Relaxed point defects in FeGe3 (P-1)

Each is one defect in a periodic cell, named by the atoms that it adds and removes. Nearby atoms may have rearranged, and its site needn't be the most stable one. Unless it was free, the lattice is the bulk crystal's, which may come from another functional.

Sb in place of one Fe atom (Fe15Ge48Sb, net moment 3 μB), relaxed in r2SCAN:
64
Lattice="-2.0175 -9.1718 -0.0627 -6.1166 4.8061 5.8864 -2.4079 8.7732 -11.8154" pbc="T T T"
Ge -4.001 2.746 -10.552
Ge -3.327 6.958 -10.572
Ge -5.982 3.585 -9.316
Ge -5.13 8.129 -9.296
Ge -3.114 5.164 -8.466
Ge -4.023 0.747 -8.156
Ge -6.316 1.374 -7.27
Ge -5.176 6.011 -7.281
Fe -6.459 3.886 -7.057
Ge -8.725 2.977 -6.968
Fe -1.827 3.865 -6.975
Fe -5.492 8.439 -6.992
Fe -2.817 -0.728 -6.774
Ge -7.829 7.958 -6.6
Ge -5.164 -1.25 -6.491
Ge -4.101 3.326 -6.507
Ge -7.356 5.595 -5.667
Ge -3.983 0.936 -5.281
Ge -2.936 5.511 -5.309
Ge -6.558 10.045 -5.348
Fe -6.267 0.32 -4.898
Fe -5.188 4.911 -4.903
Fe -8.856 9.516 -4.904
Ge -6.341 2.751 -4.849
Sb -9.764 4.805 -4.818
Ge -1.776 2.775 -4.657
Ge -5.419 7.352 -4.627
Ge -2.764 -1.869 -4.474
Ge -4.865 -0.939 -3.4
Ge -3.754 3.72 -3.367
Ge -7.555 8.141 -3.419
Ge -7.957 3.304 -2.915
Ge -3.034 -3.827 -2.573
Ge -6.752 0.755 -2.618
Ge -5.838 5.139 -2.627
Ge -1.886 0.904 -2.538
Ge -7.739 6.284 -1.394
Ge -5.13 -2.938 -1.345
Ge -4.093 1.65 -1.323
Ge -8.921 1.607 -1.225
Fe -1.658 -5.08 -1.053
Fe -5.319 -0.479 -1.111
Fe -4.271 4.119 -1.085
Fe -0.547 -0.461 -0.901
Ge -2.952 -0.979 -0.669
Ge -3.973 -5.639 -0.62
Ge -7.619 -1.069 -0.639
Ge -6.509 3.459 -0.547
Ge -2.785 -3.478 0.47
Ge -6.435 1.101 0.479
Ge -1.922 1.204 0.506
Ge -5.381 5.694 0.519
Fe -5.045 -4.043 1.007
Fe -8.733 0.514 0.984
Fe -4.126 0.559 1.032
Fe -7.731 5.116 0.962
Ge -5.231 -1.601 1.229
Ge -4.275 3.053 1.339
Ge -7.346 -0.773 2.429
Ge -6.526 3.655 2.53
Ge -5.614 -3.699 3.29
Ge -4.462 1.135 3.375
Ge -7.75 -2.597 4.121
Ge -6.666 1.836 4.464

Sb in place of one Ge atom (Fe16Ge47Sb, net moment 0.1 μB), relaxed in r2SCAN:
64
Lattice="-2.0175 -9.1718 -0.0627 -6.1166 4.8061 5.8864 -2.4079 8.7732 -11.8154" pbc="T T T"
Ge -3.997 2.581 -10.598
Ge -3.002 7.158 -10.572
Ge -6.139 3.357 -9.358
Ge -5.125 7.931 -9.313
Ge -4.394 0.396 -8.521
Ge -3.343 5.029 -8.485
Ge -6.332 1.491 -7.346
Ge -5.334 6.077 -7.345
Fe -2.868 -0.771 -7.022
Fe -6.465 3.928 -6.971
Fe -1.831 3.92 -6.987
Fe -5.464 8.523 -6.93
Ge -5.142 -1.362 -6.517
Ge -4.12 3.249 -6.493
Ge -8.822 3.373 -6.537
Ge -7.817 7.934 -6.47
Ge -3.961 0.849 -5.415
Ge -2.938 5.436 -5.38
Ge -7.642 5.543 -5.371
Ge -6.634 10.17 -5.4
Fe -6.309 0.27 -4.964
Fe -5.294 4.865 -4.963
Fe -9.927 4.925 -4.915
Fe -8.915 9.524 -4.887
Ge -2.797 -1.812 -4.684
Ge -1.805 2.808 -4.605
Ge -5.451 7.319 -4.564
Ge -6.43 2.717 -4.538
Ge -4.905 -0.983 -3.434
Ge -4.021 3.421 -3.432
Ge -8.495 3.688 -3.448
Ge -7.39 8.44 -3.423
Ge -3.125 -3.945 -2.591
Ge -2.071 0.686 -2.561
Ge -6.65 0.824 -2.572
Ge -5.334 5.525 -2.599
Sb -7.707 6.197 -1.467
Ge -5.099 -2.881 -1.435
Ge -4.109 1.677 -1.442
Ge -8.756 1.632 -1.328
Fe -1.64 -5.111 -1.112
Fe -0.63 -0.525 -1.083
Fe -5.241 -0.437 -1.048
Fe -4.235 4.104 -0.982
Ge -3.912 -5.749 -0.631
Ge -2.902 -1.137 -0.583
Ge -7.58 -1.009 -0.55
Ge -6.585 3.521 -0.555
Ge -2.736 -3.538 0.486
Ge -1.725 1.053 0.527
Ge -6.417 1.174 0.539
Ge -5.408 5.753 0.575
Fe -5.087 -4.1 0.935
Fe -8.714 0.544 1.012
Fe -4.076 0.475 0.992
Fe -7.708 5.129 1.016
Ge -5.206 -1.661 1.371
Ge -4.201 2.925 1.391
Ge -7.222 -0.627 2.491
Ge -6.233 3.94 2.511
Ge -5.402 -3.506 3.332
Ge -4.416 1.053 3.365
Ge -7.553 -2.759 4.565
Ge -6.556 1.823 4.59

As in place of one Fe atom (AsFe15Ge48, net moment 1.4 μB), relaxed in r2SCAN:
64
Lattice="-2.0175 -9.1718 -0.0627 -6.1166 4.8061 5.8864 -2.4079 8.7732 -11.8154" pbc="T T T"
Ge -2.93 6.978 -10.404
Ge -3.919 2.618 -10.077
Ge -6.097 3.523 -9.328
Ge -4.896 8.191 -9.281
Ge -3.113 5.14 -8.412
Ge -4.035 0.92 -8.191
Ge -5.217 5.979 -7.275
Ge -6.324 1.384 -7.155
Fe -6.547 3.852 -7.058
Fe -2.818 -0.671 -6.953
Fe -5.459 8.425 -6.981
Ge -8.78 2.939 -6.891
Fe -1.776 3.876 -6.9
Ge -7.797 7.919 -6.584
Ge -5.153 -1.256 -6.468
Ge -4.175 3.331 -6.44
Ge -7.388 5.577 -5.677
Ge -3.98 0.942 -5.317
Ge -2.96 5.534 -5.342
Ge -6.602 9.955 -5.334
As -9.776 5.164 -5.153
Fe -6.283 0.342 -4.862
Fe -5.23 4.903 -4.876
Fe -8.95 9.378 -4.888
Ge -6.662 2.891 -4.684
Ge -5.404 7.349 -4.65
Ge -2.788 -1.883 -4.511
Ge -1.766 2.679 -4.533
Ge -4.833 -0.894 -3.403
Ge -8.921 3.448 -3.412
Ge -3.741 3.72 -3.379
Ge -7.503 8.099 -3.385
Ge -3.011 -3.727 -2.616
Ge -6.761 0.697 -2.578
Ge -5.773 5.163 -2.598
Ge -1.852 0.836 -2.51
Ge -5.102 -2.973 -1.333
Ge -4.042 1.595 -1.322
Ge -8.74 1.659 -1.339
Ge -7.655 6.243 -1.341
Fe -1.57 -4.974 -1.087
Fe -5.273 -0.514 -1.114
Fe -4.272 4.062 -1.095
Fe -0.487 -0.436 -0.83
Ge -3.918 -5.584 -0.621
Ge -7.543 -1.144 -0.616
Ge -6.569 3.456 -0.603
Ge -2.9 -1.042 -0.53
Ge -2.737 -3.44 0.545
Ge -6.397 1.083 0.452
Ge -1.886 1.22 0.544
Ge -5.373 5.636 0.513
Fe -8.763 0.472 0.903
Fe -5.039 -4.057 0.993
Fe -7.733 5.043 0.972
Fe -4.078 0.53 1.065
Ge -5.206 -1.611 1.21
Ge -4.247 3.002 1.243
Ge -7.329 -0.742 2.374
Ge -6.432 3.66 2.452
Ge -5.641 -3.701 3.276
Ge -4.489 0.979 3.391
Ge -7.721 -2.538 4.088
Ge -6.735 1.975 4.27

As in place of one Ge atom (AsFe16Ge47, net moment 0.4 μB), relaxed in r2SCAN:
64
Lattice="-2.0175 -9.1718 -0.0627 -6.1166 4.8061 5.8864 -2.4079 8.7732 -11.8154" pbc="T T T"
Ge -3.971 2.505 -10.487
Ge -2.984 7.149 -10.54
Ge -5.975 3.543 -9.307
Ge -5.003 8.084 -9.31
Ge -4.307 0.483 -8.507
Ge -3.128 5.235 -8.448
Ge -6.319 1.438 -7.236
Ge -5.282 6.011 -7.224
Fe -2.831 -0.695 -7.013
Fe -6.498 3.885 -7.014
Fe -1.805 3.88 -6.952
Fe -5.48 8.467 -7.004
Ge -5.144 -1.28 -6.479
Ge -8.8 3.283 -6.497
Ge -4.136 3.329 -6.493
Ge -7.773 7.877 -6.532
Ge -7.613 5.501 -5.453
Ge -3.946 0.929 -5.431
Ge -2.952 5.501 -5.368
Ge -6.588 10.037 -5.378
Fe -6.252 0.338 -4.91
Fe -9.929 4.903 -4.95
Fe -5.255 4.931 -4.868
Fe -8.91 9.491 -4.93
Ge -2.776 -1.823 -4.68
Ge -6.433 2.782 -4.695
Ge -5.441 7.4 -4.665
Ge -1.789 2.748 -4.602
As -7.709 8.01 -3.452
Ge -4.764 -0.837 -3.428
Ge -8.447 3.746 -3.445
Ge -3.812 3.708 -3.385
Ge -3.069 -3.869 -2.584
Ge -6.785 0.656 -2.619
Ge -5.726 5.309 -2.555
Ge -2.045 0.734 -2.542
Ge -8.783 1.681 -1.423
Ge -5.106 -2.952 -1.323
Ge -4.094 1.631 -1.297
Ge -7.747 6.222 -1.298
Fe -1.611 -5.081 -1.075
Fe -5.288 -0.506 -1.125
Fe -0.635 -0.525 -1.063
Fe -4.287 4.083 -1.075
Ge -3.946 -5.657 -0.58
Ge -7.588 -1.095 -0.618
Ge -2.941 -1.084 -0.551
Ge -6.59 3.499 -0.566
Ge -2.752 -3.471 0.507
Ge -6.403 1.098 0.463
Ge -1.744 1.114 0.519
Ge -5.39 5.693 0.515
Fe -5.051 -4.057 1.011
Fe -8.729 0.529 0.964
Fe -4.042 0.536 1.028
Fe -7.699 5.115 1.034
Ge -5.236 -1.604 1.221
Ge -4.235 2.981 1.251
Ge -7.284 -0.694 2.469
Ge -6.277 3.882 2.507
Ge -5.576 -3.715 3.315
Ge -4.51 0.916 3.332
Ge -7.579 -2.752 4.552
Ge -6.538 1.863 4.552
